Relaxed crystal structures

PbGa2Br8 (C2/m), relaxed in rev-vdW-DF2:
{"group": "C2/m", "cell": {"a": 14.188, "b": 8.091, "c": 6.691, "beta": 96.66}, "sites": [["Pb", "2a", 0, 0, 0], ["Ga", "4i", 0.1854, 0, 0.6325], ["Br", "4i", 0.1864, 0, 0.2765], ["Br", "4i", 0.342, 0, 0.7768], ["Br", "8j", 0.0973, 0.2336, 0.7294]]}

CuGaBr4 (P-42c), relaxed in rev-vdW-DF2:
{"group": "P-42c", "cell": {"a": 5.653, "c": 10.74}, "sites": [["Cu", "2e", 0, 0, 0], ["Ga", "2b", 0.5, 0, 0.25], ["Br", "8n", 0.2613, 0.2524, 0.1245]]}

Cs2BiGaBr6 (Fm-3m), relaxed in rev-vdW-DF2:
{"group": "Fm-3m", "cell": {"a": 11.504}, "sites": [["Cs", "8c", 0.25, 0.25, 0.25], ["Ga", "4b", 0.5, 0.5, 0.5], ["Bi", "4a", 0, 0, 0], ["Br", "24e", 0.2489, 0, 0]]}

Cs2GaSbBr6 (Fm-3m), relaxed in rev-vdW-DF2:
{"group": "Fm-3m", "cell": {"a": 11.382}, "sites": [["Cs", "8c", 0.25, 0.25, 0.25], ["Ga", "4b", 0.5, 0.5, 0.5], ["Sb", "4a", 0, 0, 0], ["Br", "24e", 0.247, 0, 0]]}

Cs2GaSbBr6 (R-3), relaxed in rev-vdW-DF2:
{"group": "R-3", "cell": {"a": 8.083, "c": 19.541}, "sites": [["Cs", "6c", 0, 0, 0.2496], ["Ga", "3a", 0, 0, 0], ["Sb", "3b", 0, 0, 0.5], ["Br", "18f", 0.0057, 0.4738, 0.2492]]}

Cs2InGaBr6 (Fm-3m), relaxed in rev-vdW-DF2:
{"group": "Fm-3m", "cell": {"a": 11.234}, "sites": [["Cs", "8c", 0.25, 0.25, 0.25], ["Ga", "4b", 0.5, 0.5, 0.5], ["In", "4a", 0, 0, 0], ["Br", "24e", 0.2413, 0, 0]]}

CsGaBr3 (Fm-3m), relaxed in rev-vdW-DF2:
{"group": "Fm-3m", "cell": {"a": 10.984}, "sites": [["Cs", "8c", 0.25, 0.25, 0.25], ["Ga", "4b", 0.5, 0.5, 0.5], ["Ga", "4a", 0, 0, 0], ["Br", "24e", 0.2356, 0, 0]]}

RbGaBr3 (Fm-3m), relaxed in rev-vdW-DF2:
{"group": "Fm-3m", "cell": {"a": 10.882}, "sites": [["Rb", "8c", 0.25, 0.25, 0.25], ["Ga", "4b", 0.5, 0.5, 0.5], ["Ga", "4a", 0, 0, 0], ["Br", "24e", 0.2371, 0, 0]]}

CsGaBr3 (R-3m), relaxed in rev-vdW-DF2:
{"group": "R-3m", "cell": {"a": 7.66, "c": 22.649}, "sites": [["Cs", "6c", 0, 0, 0.2387], ["Ga", "6c", 0, 0, 0.0527], ["Br", "18h", 0.1664, 0.8336, 0.5719]]}

Cs2InGaBr6 (Fm-3m), relaxed in r2SCAN:
{"group": "Fm-3m", "cell": {"a": 11.243}, "sites": [["Cs", "8c", 0.25, 0.25, 0.25], ["In", "4b", 0.5, 0.5, 0.5], ["Ga", "4a", 0, 0, 0], ["Br", "24e", 0.2292, 0, 0]]}

Cs2BiGaBr6 (C2/m), relaxed in rev-vdW-DF2:
{"group": "I2/m", "cell": {"a": 8.257, "b": 8.043, "c": 11.431, "beta": 89.85}, "sites": [["Cs", "4i", 0.5026, 0, 0.2487], ["Bi", "2a", 0, 0, 0], ["Ga", "2c", 0, 0, 0.5], ["Br", "4i", 0.0569, 0, 0.2475], ["Br", "8j", 0.2454, 0.2496, 0.9705]]}

Ca2La2GaBr5 (C2/m), relaxed in rev-vdW-DF2:
{"group": "C2/m", "cell": {"a": 18.543, "b": 4.272, "c": 8.717, "beta": 107.95}, "sites": [["Ga", "2a", 0, 0, 0], ["La", "4i", 0.5108, 0, 0.2471], ["Ca", "4i", 0.1653, 0, 0.0935], ["Br", "2c", 0, 0, 0.5], ["Br", "4i", 0.682, 0, 0.3317], ["Br", "4i", 0.6683, 0, 0.8502]]}
